Relaxed structures: Fm-3m Pt(111) on R-3m Bi2Te2S(0001)

7 cells of Pt(111) on 3 of Bi2Te2S(0001), with [2-31] along [10-10]; the film is strained by +0.2% and +0.2% in the plane and −0.1% along its normal. The learned potential PET-MAD placed the film on the substrate, for up to three pairs of terminations. DFT then relaxed up to 6 Å on each side of the interface, with the rest of the substrate held and the rest of the film rigid, and the same atoms of each slab alone.

The strained slab of Fm-3m Pt(111) alone (Pt42), relaxed in r2SCAN+rVV10:
42
Lattice="0 7.3771 0 -6.3888 -3.6886 0 0 0 25.6" pbc="T T F"
Pt -4.877 -1.761 7.148
Pt -2.139 -1.234 7.148
Pt -3.964 0.874 7.148
Pt -1.226 1.401 7.148
Pt -5.789 2.982 7.148
Pt -3.051 3.508 7.148
Pt -0.313 4.035 7.148
Pt -3.659 -0.71 9.433
Pt -0.921 -0.183 9.433
Pt -5.484 1.398 9.433
Pt -2.746 1.925 9.433
Pt -0.008 2.451 9.433
Pt -4.571 4.032 9.433
Pt -1.833 4.559 9.433
Pt -6.092 -2.818 11.678
Pt -5.179 -0.183 11.678
Pt -2.441 0.344 11.678
Pt -4.266 2.451 11.678
Pt -1.528 2.978 11.678
Pt -3.354 5.086 11.678
Pt -0.616 5.613 11.678
Pt -4.872 -1.764 13.922
Pt -3.96 0.871 13.922
Pt -1.222 1.398 13.922
Pt -5.785 2.979 13.922
Pt -3.047 3.506 13.922
Pt -0.309 4.032 13.922
Pt -2.134 6.14 13.922
Pt -3.658 -0.711 16.167
Pt -0.919 -0.184 16.167
Pt -5.483 1.397 16.167
Pt -2.745 1.924 16.167
Pt -0.007 2.451 16.167
Pt -4.57 4.032 16.167
Pt -1.832 4.559 16.167
Pt -6.096 -2.818 18.452
Pt -5.184 -0.184 18.452
Pt -2.445 0.343 18.452
Pt -4.271 2.451 18.452
Pt -1.533 2.978 18.452
Pt -3.358 5.086 18.452
Pt -0.62 5.613 18.452
